Relaxed structures from a DFT study of interstitial F at the coincidence interface of B20 CoSi(001) with Ti-terminated TiN(111)

They can include metastable forms and reference structures, such as a clean host or a free molecule. Learned potentials proposed many of the starting structures, and made any amorphous part.

A slab (Co72FN45Si72Ti60, net moment 8.2 μB), relaxed in r2SCAN with the first 54 atoms held:
250
Lattice="8.7644 0 0 -4.3822 13.1466 0 0 0 34.04" pbc="T T F"
N 2.917 3.534 12.516
N 0.014 3.611 12.501
N -1.472 6.168 12.519
N 1.44 6.208 12.533
N 4.38 0.949 12.618
N 1.45 0.997 12.553
N 7.294 0.954 12.572
N 5.823 3.569 12.569
N 4.365 6.162 12.551
N -0.006 8.824 12.609
N 2.901 8.774 12.597
N 5.819 8.817 12.614
N -1.475 11.44 12.634
N 4.403 11.509 12.608
N 1.457 11.472 12.668
Ti 7.329 2.768 13.596
Ti 2.895 5.268 13.582
Ti 2.973 10.552 13.641
Ti 0.004 0.122 13.714
Ti 2.877 0.099 13.688
Ti -0.015 5.352 13.735
Ti -1.472 7.897 13.672
Ti 5.854 0.094 13.85
Ti 4.371 2.693 13.777
Ti 1.453 2.789 13.754
Ti 5.835 5.296 13.75
Ti 1.444 7.903 13.841
Ti 4.337 7.865 13.765
Ti -2.953 10.542 13.784
Ti -0.01 10.596 13.877
Si 2.731 1.835 15.731
Co -0.924 4.048 15.664
Co 3.558 4.154 15.66
Si 2.69 6.474 15.738
Si 6.923 1.785 15.807
Si -1.687 6.347 15.753
Co -0.784 8.612 15.798
Co 3.519 8.699 15.791
Co -0.718 12.825 15.825
Co 3.406 12.785 15.813
Si -1.666 10.73 15.935
Si 2.469 10.727 15.968
Si 1.313 4.169 16.13
Si -3.056 12.839 16.119
Si 5.69 4.057 16.34
Si 5.723 8.518 16.328
Co 0.435 1.923 16.429
Co 0.453 6.366 16.543
Co 4.849 6.366 16.525
Si 1.326 8.508 16.544
Co 4.838 10.729 16.612
Si 1.307 12.811 16.645
Co 4.795 1.92 16.656
Co 0.402 10.696 16.824
F -0.009 3.61 5.252
Ti -0.01 0.06 6.537
Ti 2.906 0.085 6.531
Ti 5.84 0.087 6.532
Ti 1.454 2.705 6.49
Ti 4.373 2.716 6.521
Ti 7.294 2.707 6.494
Ti -0.01 5.372 6.484
Ti 2.927 5.374 6.515
Ti 5.819 5.378 6.516
Ti -1.47 7.98 6.527
Ti 1.448 7.982 6.527
Ti 4.374 7.993 6.523
Ti -2.93 10.607 6.528
Ti -0.011 10.609 6.527
Ti 2.911 10.609 6.532
N -0.01 1.831 7.62
N 2.926 1.826 7.639
N 5.823 1.826 7.641
N -1.471 4.465 7.605
N 1.452 4.466 7.606
N 4.373 4.465 7.635
N -0.011 7.119 7.648
N 2.912 7.11 7.648
N 5.833 7.111 7.652
N -1.469 9.729 7.659
N 1.449 9.729 7.66
N 4.371 9.729 7.662
N -2.926 12.348 7.664
N 2.908 12.348 7.665
N -0.009 12.353 7.657
Ti -0.012 3.58 8.824
Ti 2.915 3.574 8.837
Ti 5.834 3.57 8.834
Ti -1.466 6.215 8.843
Ti 1.447 6.215 8.832
Ti 4.37 6.213 8.85
Ti 4.373 0.948 8.861
Ti 1.453 0.957 8.852
Ti 7.294 0.954 8.857
Ti -2.93 8.848 8.877
Ti -0.011 8.845 8.874
Ti 2.909 8.845 8.874
Ti -1.464 11.472 8.883
Ti 1.45 11.469 8.881
Ti 4.373 11.468 8.877
N -0.009 0.074 10.125
N 2.92 0.065 10.126
N 5.829 0.069 10.136
N 1.455 2.703 10.091
N 4.378 2.698 10.097
N 7.292 2.704 10.092
N -0.01 5.343 10.088
N 2.912 5.332 10.084
N 5.832 5.336 10.092
N -1.475 7.966 10.121
N 1.447 7.971 10.124
N 4.372 7.968 10.121
N -2.929 10.591 10.141
N 2.908 10.589 10.142
N -0.009 10.588 10.153
Ti 0.006 1.829 11.338
Ti 1.438 4.447 11.303
Ti 4.392 4.443 11.345
Ti -1.482 4.47 11.339
Ti 2.917 1.825 11.356
Ti 5.827 1.812 11.358
Ti -0.004 7.092 11.363
Ti 2.906 7.093 11.362
Ti 5.819 7.077 11.369
Ti -1.464 9.724 11.418
Ti 1.437 9.723 11.422
Ti 4.372 9.714 11.396
Ti -2.937 12.326 11.365
Ti 0.008 12.325 11.438
Ti 2.908 12.355 11.4
Co 2.559 0.958 17.848
Co -1.782 5.374 17.844
Co 2.594 5.376 17.804
Co 7.02 0.998 17.944
Si -0.875 3.224 17.88
Si 3.455 3.244 17.884
Si -0.891 7.61 17.942
Si 3.506 7.627 17.928
Co -1.811 9.732 17.966
Co 2.615 9.761 18.011
Si -0.923 12.005 18.041
Si 3.509 11.986 18.012
Si 0.465 1.04 18.705
Si 0.474 5.404 18.676
Si 4.842 5.406 18.677
Si 4.836 1.047 18.78
Co 1.345 3.16 18.759
Co 5.74 3.175 18.788
Co 1.358 7.54 18.812
Co 5.729 7.534 18.801
Si 4.842 9.793 18.774
Si 0.469 9.78 18.858
Co -3.041 11.93 18.859
Co 1.355 11.947 18.903
Co -0.842 4.101 20.045
Co 3.521 4.1 20.038
Si 2.644 1.868 20.125
Si 7.048 1.875 20.143
Si -1.722 6.22 20.118
Si 2.663 6.223 20.113
Co -0.863 8.45 20.109
Co 3.536 8.458 20.106
Co -0.87 12.882 20.125
Co 3.545 12.88 20.124
Si -1.733 10.612 20.186
Si 2.669 10.623 20.197
Si 1.29 4.049 20.925
Si 5.669 4.052 20.927
Co 0.422 1.918 21.005
Co 4.791 1.918 21.004
Co 0.418 6.275 20.99
Co 4.797 6.272 20.985
Si 1.294 8.408 20.974
Si 5.672 8.411 20.965
Co 0.41 10.666 21.047
Co 4.802 10.666 21.037
Si -3.1 12.82 20.985
Si 1.281 12.823 20.998
Co 2.602 0.999 22.291
Co 6.987 0.998 22.29
Si -0.902 3.233 22.324
Si 3.475 3.234 22.323
Co -1.778 5.36 22.272
Co 2.605 5.362 22.271
Si -0.902 7.593 22.341
Si 3.484 7.594 22.34
Co -1.782 9.737 22.308
Co 2.604 9.739 22.308
Si -0.91 11.994 22.36
Si 3.48 11.994 22.358
Si 0.468 5.412 23.137
Si 4.85 5.413 23.137
Si 0.464 1.043 23.152
Si 4.845 1.044 23.153
Co 1.337 3.182 23.198
Co 5.718 3.182 23.195
Co 1.336 7.552 23.21
Co 5.717 7.552 23.209
Si 0.468 9.793 23.169
Si 4.85 9.794 23.166
Co -3.048 11.946 23.223
Co 1.335 11.946 23.222
Co -0.844 4.106 24.475
Co 3.538 4.106 24.474
Si -1.734 6.239 24.548
Si 2.649 6.239 24.548
Co -0.844 8.481 24.488
Co 3.538 8.482 24.488
Co -0.844 12.875 24.491
Co 3.538 12.875 24.491
Si 2.646 1.868 24.553
Si 7.028 1.868 24.552
Si -1.735 10.625 24.564
Si 2.648 10.626 24.563
Co 0.399 1.891 25.377
Co 4.782 1.891 25.376
Si 1.28 4.042 25.362
Si 5.663 4.042 25.36
Co 0.4 6.266 25.373
Co 4.782 6.266 25.372
Si 1.283 8.419 25.371
Si 5.664 8.419 25.371
Co 0.4 10.65 25.385
Co 4.782 10.649 25.386
Si -3.103 12.808 25.375
Si 1.28 12.808 25.375
Co 2.641 0.958 26.657
Co 7.023 0.958 26.656
Co -1.741 5.335 26.651
Co 2.642 5.335 26.65
Co -1.74 9.717 26.662
Co 2.642 9.717 26.661
Si -0.869 3.193 26.917
Si 3.513 3.193 26.917
Si -0.868 7.569 26.919
Si 3.514 7.569 26.918
Si -0.871 11.957 26.923
Si 3.512 11.957 26.922
Si 0.498 0.96 27.541
Si 4.881 0.96 27.541
Co 1.319 3.133 27.491
Co 5.701 3.133 27.49
Si 0.5 5.338 27.536
Si 4.882 5.338 27.535
Co 1.32 7.509 27.494
Co 5.702 7.509 27.494
Si 0.5 9.718 27.545
Si 4.882 9.718 27.545
Co -3.065 11.896 27.499
Co 1.318 11.896 27.498

A slab (Co72FN45Si72Ti60, net moment 8.3 μB), relaxed in r2SCAN with the first 54 atoms held:
250
Lattice="8.7644 0 0 -4.3822 13.1466 0 0 0 34.04" pbc="T T F"
N 2.917 3.534 12.516
N 0.014 3.611 12.501
N -1.472 6.168 12.519
N 1.44 6.208 12.533
N 4.38 0.949 12.618
N 1.45 0.997 12.553
N 7.294 0.954 12.572
N 5.823 3.569 12.569
N 4.365 6.162 12.551
N -0.006 8.824 12.609
N 2.901 8.774 12.597
N 5.819 8.817 12.614
N -1.475 11.44 12.634
N 4.403 11.509 12.608
N 1.457 11.472 12.668
Ti 7.329 2.768 13.596
Ti 2.895 5.268 13.582
Ti 2.973 10.552 13.641
Ti 0.004 0.122 13.714
Ti 2.877 0.099 13.688
Ti -0.015 5.352 13.735
Ti -1.472 7.897 13.672
Ti 5.854 0.094 13.85
Ti 4.371 2.693 13.777
Ti 1.453 2.789 13.754
Ti 5.835 5.296 13.75
Ti 1.444 7.903 13.841
Ti 4.337 7.865 13.765
Ti -2.953 10.542 13.784
Ti -0.01 10.596 13.877
Si 2.731 1.835 15.731
Co -0.924 4.048 15.664
Co 3.558 4.154 15.66
Si 2.69 6.474 15.738
Si 6.923 1.785 15.807
Si -1.687 6.347 15.753
Co -0.784 8.612 15.798
Co 3.519 8.699 15.791
Co -0.718 12.825 15.825
Co 3.406 12.785 15.813
Si -1.666 10.73 15.935
Si 2.469 10.727 15.968
Si 1.313 4.169 16.13
Si -3.056 12.839 16.119
Si 5.69 4.057 16.34
Si 5.723 8.518 16.328
Co 0.435 1.923 16.429
Co 0.453 6.366 16.543
Co 4.849 6.366 16.525
Si 1.326 8.508 16.544
Co 4.838 10.729 16.612
Si 1.307 12.811 16.645
Co 4.795 1.92 16.656
Co 0.402 10.696 16.824
F -1.47 9.739 5.19
Ti -0.003 0.062 6.527
Ti 2.912 0.088 6.537
Ti 5.828 0.062 6.53
Ti 1.449 2.714 6.505
Ti 4.375 2.714 6.508
Ti 7.296 2.72 6.509
Ti -0.017 5.379 6.505
Ti 2.911 5.356 6.504
Ti 5.841 5.381 6.508
Ti -1.471 8.027 6.491
Ti 1.455 7.987 6.532
Ti 4.368 7.986 6.533
Ti -2.903 10.589 6.499
Ti -0.038 10.589 6.501
Ti 2.912 10.606 6.539
N -0.012 1.828 7.628
N 2.916 1.832 7.636
N 5.835 1.827 7.632
N -1.472 4.471 7.621
N 1.45 4.469 7.62
N 4.376 4.47 7.62
N -0.015 7.112 7.639
N 2.913 7.102 7.641
N 5.837 7.112 7.643
N -1.47 9.733 7.722
N 1.448 9.734 7.655
N 4.374 9.733 7.653
N -2.927 12.344 7.656
N -0.01 12.345 7.658
N 2.911 12.346 7.659
Ti -0.013 3.582 8.831
Ti 2.917 3.578 8.835
Ti 5.832 3.576 8.833
Ti -1.471 6.218 8.845
Ti 1.456 6.213 8.835
Ti 4.367 6.21 8.842
Ti 4.375 0.95 8.863
Ti 1.452 0.957 8.854
Ti 7.293 0.951 8.855
Ti -2.941 8.842 8.881
Ti 0 8.84 8.879
Ti 2.909 8.841 8.871
Ti -1.464 11.485 8.889
Ti 1.448 11.464 8.879
Ti 4.375 11.466 8.871
N -0.009 0.072 10.123
N 2.92 0.066 10.126
N 5.829 0.067 10.134
N 1.456 2.703 10.091
N 4.379 2.697 10.096
N 7.291 2.704 10.092
N -0.01 5.346 10.09
N 2.915 5.333 10.084
N 5.831 5.338 10.09
N -1.475 7.966 10.12
N 1.448 7.972 10.125
N 4.371 7.967 10.12
N -2.929 10.591 10.14
N 2.908 10.589 10.139
N -0.008 10.59 10.151
Ti 0.005 1.829 11.339
Ti 1.438 4.447 11.304
Ti 4.393 4.442 11.345
Ti -1.482 4.47 11.34
Ti 2.917 1.824 11.355
Ti 5.828 1.812 11.358
Ti -0.005 7.091 11.364
Ti 2.906 7.095 11.362
Ti 5.819 7.077 11.37
Ti -1.464 9.723 11.415
Ti 1.437 9.724 11.423
Ti 4.371 9.717 11.397
Ti -2.939 12.325 11.367
Ti 0.009 12.326 11.439
Ti 2.908 12.356 11.401
Co 2.559 0.958 17.848
Co -1.782 5.374 17.844
Co 2.594 5.376 17.804
Co 7.02 0.998 17.944
Si -0.875 3.223 17.88
Si 3.455 3.244 17.884
Si -0.892 7.61 17.942
Si 3.506 7.627 17.928
Co -1.811 9.732 17.966
Co 2.615 9.761 18.011
Si -0.923 12.005 18.041
Si 3.509 11.985 18.012
Si 0.465 1.039 18.705
Si 0.474 5.404 18.676
Si 4.842 5.405 18.677
Si 4.836 1.047 18.78
Co 1.345 3.16 18.76
Co 5.74 3.175 18.788
Co 1.358 7.539 18.812
Co 5.729 7.533 18.801
Si 4.842 9.793 18.774
Si 0.469 9.78 18.858
Co -3.042 11.93 18.86
Co 1.355 11.947 18.903
Co -0.842 4.101 20.045
Co 3.521 4.099 20.038
Si 2.643 1.868 20.125
Si 7.047 1.875 20.143
Si -1.723 6.219 20.119
Si 2.663 6.223 20.113
Co -0.863 8.45 20.109
Co 3.536 8.457 20.106
Co -0.87 12.882 20.126
Co 3.545 12.879 20.124
Si -1.733 10.612 20.186
Si 2.669 10.622 20.197
Si 1.29 4.048 20.925
Si 5.669 4.051 20.927
Co 0.422 1.917 21.005
Co 4.791 1.917 21.004
Co 0.418 6.274 20.99
Co 4.796 6.272 20.986
Si 1.294 8.408 20.974
Si 5.672 8.41 20.965
Co 0.41 10.666 21.048
Co 4.801 10.666 21.037
Si -3.1 12.819 20.985
Si 1.281 12.822 20.998
Co 2.602 0.998 22.291
Co 6.987 0.998 22.29
Si -0.902 3.233 22.324
Si 3.475 3.233 22.323
Co -1.778 5.36 22.272
Co 2.604 5.361 22.271
Si -0.902 7.592 22.341
Si 3.483 7.593 22.34
Co -1.782 9.737 22.308
Co 2.604 9.738 22.308
Si -0.91 11.993 22.36
Si 3.48 11.994 22.358
Si 0.468 5.412 23.137
Si 4.849 5.412 23.137
Si 0.464 1.042 23.152
Si 4.845 1.044 23.154
Co 1.337 3.181 23.198
Co 5.718 3.182 23.195
Co 1.335 7.551 23.21
Co 5.717 7.551 23.21
Si 0.468 9.793 23.169
Si 4.85 9.794 23.166
Co -3.048 11.945 23.223
Co 1.335 11.945 23.222
Co -0.844 4.105 24.475
Co 3.538 4.106 24.474
Si -1.734 6.238 24.548
Si 2.648 6.239 24.548
Co -0.844 8.48 24.488
Co 3.538 8.481 24.488
Co -0.844 12.875 24.491
Co 3.538 12.874 24.491
Si 2.645 1.867 24.554
Si 7.028 1.867 24.552
Si -1.735 10.624 24.564
Si 2.648 10.625 24.563
Co 0.399 1.89 25.377
Co 4.781 1.89 25.377
Si 1.28 4.041 25.362
Si 5.662 4.041 25.361
Co 0.4 6.266 25.373
Co 4.782 6.265 25.373
Si 1.282 8.418 25.371
Si 5.664 8.419 25.371
Co 0.399 10.649 25.385
Co 4.782 10.649 25.386
Si -3.103 12.807 25.375
Si 1.28 12.807 25.375
Co 2.64 0.958 26.657
Co 7.022 0.958 26.657
Co -1.741 5.335 26.651
Co 2.642 5.335 26.651
Co -1.741 9.716 26.662
Co 2.641 9.716 26.661
Si -0.869 3.192 26.917
Si 3.513 3.192 26.917
Si -0.868 7.568 26.919
Si 3.514 7.568 26.918
Si -0.871 11.956 26.923
Si 3.511 11.956 26.922
Si 0.498 0.959 27.541
Si 4.88 0.959 27.541
Co 1.319 3.132 27.491
Co 5.701 3.132 27.49
Si 0.499 5.338 27.536
Si 4.882 5.337 27.535
Co 1.32 7.509 27.494
Co 5.702 7.509 27.494
Si 0.5 9.717 27.545
Si 4.882 9.717 27.545
Co -3.065 11.895 27.499
Co 1.317 11.895 27.498

A slab (Co72FN45Si72Ti60, net moment 9.4 μB), relaxed in r2SCAN with the first 54 atoms held:
250
Lattice="8.7644 0 0 -4.3822 13.1466 0 0 0 34.04" pbc="T T F"
N 2.917 3.534 12.516
N 0.014 3.611 12.501
N -1.472 6.168 12.519
N 1.44 6.208 12.533
N 4.38 0.949 12.618
N 1.45 0.997 12.553
N 7.294 0.954 12.572
N 5.823 3.569 12.569
N 4.365 6.162 12.551
N -0.006 8.824 12.609
N 2.901 8.774 12.597
N 5.819 8.817 12.614
N -1.475 11.44 12.634
N 4.403 11.509 12.608
N 1.457 11.472 12.668
Ti 7.329 2.768 13.596
Ti 2.895 5.268 13.582
Ti 2.973 10.552 13.641
Ti 0.004 0.122 13.714
Ti 2.877 0.099 13.688
Ti -0.015 5.352 13.735
Ti -1.472 7.897 13.672
Ti 5.854 0.094 13.85
Ti 4.371 2.693 13.777
Ti 1.453 2.789 13.754
Ti 5.835 5.296 13.75
Ti 1.444 7.903 13.841
Ti 4.337 7.865 13.765
Ti -2.953 10.542 13.784
Ti -0.01 10.596 13.877
Si 2.731 1.835 15.731
Co -0.924 4.048 15.664
Co 3.558 4.154 15.66
Si 2.69 6.474 15.738
Si 6.923 1.785 15.807
Si -1.687 6.347 15.753
Co -0.784 8.612 15.798
Co 3.519 8.699 15.791
Co -0.718 12.825 15.825
Co 3.406 12.785 15.813
Si -1.666 10.73 15.935
Si 2.469 10.727 15.968
Si 1.313 4.169 16.13
Si -3.056 12.839 16.119
Si 5.69 4.057 16.34
Si 5.723 8.518 16.328
Co 0.435 1.923 16.429
Co 0.453 6.366 16.543
Co 4.849 6.366 16.525
Si 1.326 8.508 16.544
Co 4.838 10.729 16.612
Si 1.307 12.811 16.645
Co 4.795 1.92 16.656
Co 0.402 10.696 16.824
Ti -0.01 0.081 6.525
Ti 2.912 0.08 6.527
Ti 5.834 0.082 6.527
Ti 1.451 2.716 6.506
Ti 4.373 2.715 6.508
Ti 7.296 2.717 6.51
Ti -0.01 5.357 6.502
Ti 2.911 5.357 6.504
Ti 5.835 5.36 6.505
Ti -1.471 7.991 6.52
Ti 1.449 7.992 6.52
Ti 4.374 7.992 6.52
Ti -2.931 10.608 6.531
Ti -0.011 10.608 6.534
Ti 2.912 10.61 6.536
N -0.01 1.831 7.635
N 2.916 1.831 7.636
N 5.833 1.831 7.638
N -1.472 4.468 7.623
N 1.453 4.468 7.624
N 4.373 4.469 7.624
N -0.011 7.105 7.639
N 2.912 7.104 7.637
N 5.833 7.106 7.642
N -1.47 9.73 7.661
N 1.451 9.73 7.662
N 4.371 9.729 7.66
N 2.91 12.35 7.658
N -2.928 12.35 7.658
N -0.009 12.351 7.66
Ti -0.012 3.582 8.833
Ti 2.917 3.58 8.838
Ti 5.832 3.575 8.835
Ti -1.471 6.214 8.844
Ti 1.453 6.214 8.834
Ti 4.37 6.211 8.841
Ti 4.373 0.946 8.862
Ti 7.293 0.949 8.858
Ti 1.454 0.953 8.853
Ti -2.93 8.847 8.875
Ti -0.011 8.845 8.874
Ti 2.909 8.843 8.872
Ti -1.464 11.472 8.884
Ti 1.45 11.469 8.883
Ti 4.373 11.471 8.874
N -0.009 0.074 10.124
N 2.921 0.064 10.126
N 5.829 0.068 10.136
N 1.457 2.704 10.092
N 4.378 2.697 10.097
N 7.291 2.704 10.094
N -0.01 5.345 10.091
N 2.914 5.334 10.084
N 5.83 5.337 10.091
N -1.475 7.966 10.121
N 1.448 7.971 10.124
N 4.372 7.966 10.118
N -2.929 10.59 10.139
N 2.908 10.589 10.14
N -0.009 10.589 10.151
Ti 0.006 1.829 11.339
Ti 1.438 4.448 11.306
Ti 4.392 4.443 11.346
Ti -1.482 4.471 11.341
Ti 2.917 1.825 11.356
Ti 5.827 1.812 11.358
Ti -0.004 7.092 11.363
Ti 2.906 7.094 11.361
Ti 5.819 7.078 11.369
Ti -1.464 9.723 11.417
Ti 1.437 9.722 11.421
Ti 4.372 9.714 11.395
Ti -2.937 12.325 11.366
Ti 0.008 12.326 11.438
Ti 2.908 12.355 11.401
Co 2.559 0.957 17.848
Co -1.782 5.375 17.843
Co 2.594 5.377 17.804
Co 7.02 0.998 17.943
Si -0.875 3.224 17.879
Si 3.455 3.244 17.883
Si -0.891 7.611 17.942
Si 3.507 7.628 17.928
Co -1.811 9.732 17.966
Co 2.615 9.761 18.011
Si -0.923 12.005 18.041
Si 3.509 11.985 18.013
Si 0.465 1.038 18.705
Si 0.474 5.405 18.675
Si 4.842 5.407 18.676
Si 4.836 1.046 18.78
Co 1.346 3.16 18.758
Co 5.74 3.175 18.787
Co 1.358 7.541 18.812
Co 5.73 7.535 18.801
Si 4.842 9.793 18.775
Si 0.469 9.781 18.859
Co -3.041 11.929 18.86
Co 1.355 11.946 18.903
Co -0.842 4.101 20.042
Co 3.521 4.1 20.036
Si 2.644 1.867 20.123
Si 7.047 1.874 20.141
Si -1.722 6.221 20.117
Si 2.663 6.224 20.112
Co -0.863 8.452 20.11
Co 3.536 8.459 20.107
Co -0.869 12.88 20.127
Co 3.545 12.877 20.125
Si -1.732 10.612 20.189
Si 2.668 10.622 20.2
Si 1.29 4.049 20.921
Si 5.669 4.052 20.924
Co 0.421 1.917 21.002
Co 4.792 1.916 21.002
Co 0.418 6.276 20.989
Co 4.797 6.274 20.985
Si 1.294 8.41 20.975
Si 5.672 8.412 20.966
Co 4.801 10.665 21.039
Si -3.101 12.817 20.986
Si 1.281 12.82 20.998
Co 0.41 10.666 21.052
Co 2.603 0.998 22.287
Co 6.987 0.997 22.288
Si -0.902 3.233 22.319
Si 3.476 3.233 22.318
Co -1.778 5.361 22.269
Co 2.604 5.362 22.267
Si -0.9 7.595 22.343
Si 3.484 7.596 22.34
Co -1.782 9.738 22.313
Co 2.6 9.739 22.314
Si -0.91 11.993 22.365
Si 3.479 11.991 22.361
Si 0.465 1.041 23.149
Si 0.469 5.413 23.133
Si 4.851 5.416 23.134
Si 4.842 1.043 23.151
Co 1.338 3.181 23.191
Co 5.719 3.183 23.19
Co 1.336 7.552 23.205
Co 5.72 7.556 23.21
Si 0.467 9.798 23.183
Si 4.848 9.796 23.171
Co -3.048 11.943 23.226
Co 1.337 11.945 23.226
Si 2.644 1.866 24.546
Si 7.031 1.87 24.546
Co -0.844 4.106 24.467
Co 3.539 4.108 24.465
Si -1.735 6.24 24.544
Si 2.648 6.241 24.544
Co -0.844 8.482 24.493
Co 3.535 8.481 24.485
Co -0.849 12.873 24.494
Co 3.537 12.876 24.488
Si -1.736 10.624 24.576
Si 2.637 10.622 24.582
Co 0.402 1.891 25.368
Co 4.78 1.899 25.364
Si 1.284 4.04 25.352
Si 5.664 4.048 25.354
Co 0.399 6.26 25.36
Co 4.781 6.268 25.368
Si 1.284 8.41 25.37
Si 5.661 8.421 25.376
Co 0.394 10.63 25.422
Co 4.771 10.65 25.389
Si -3.106 12.806 25.379
Si 1.281 12.82 25.361
Co 7.038 0.98 26.648
Co -1.735 5.339 26.643
Co 2.649 5.327 26.64
Co 2.64 0.968 26.654
Co -1.749 9.714 26.663
Co 2.611 9.71 26.677
Si -0.868 3.195 26.906
Si 3.517 3.194 26.913
Si -0.855 7.59 26.918
Si 3.52 7.575 26.931
Si -0.886 11.965 26.883
Si 3.506 11.952 26.933
Co 1.32 11.929 27.417
Si 0.497 0.959 27.535
Si 4.89 0.965 27.516
Co 1.322 3.129 27.482
Co 5.704 3.139 27.48
Si 0.499 5.322 27.515
Si 4.887 5.341 27.529
Co 1.338 7.47 27.467
Co 5.708 7.508 27.491
Si 4.863 9.715 27.548
Co -3.069 11.895 27.503
Si 0.504 9.676 27.702
F 0.195 9.839 29.29
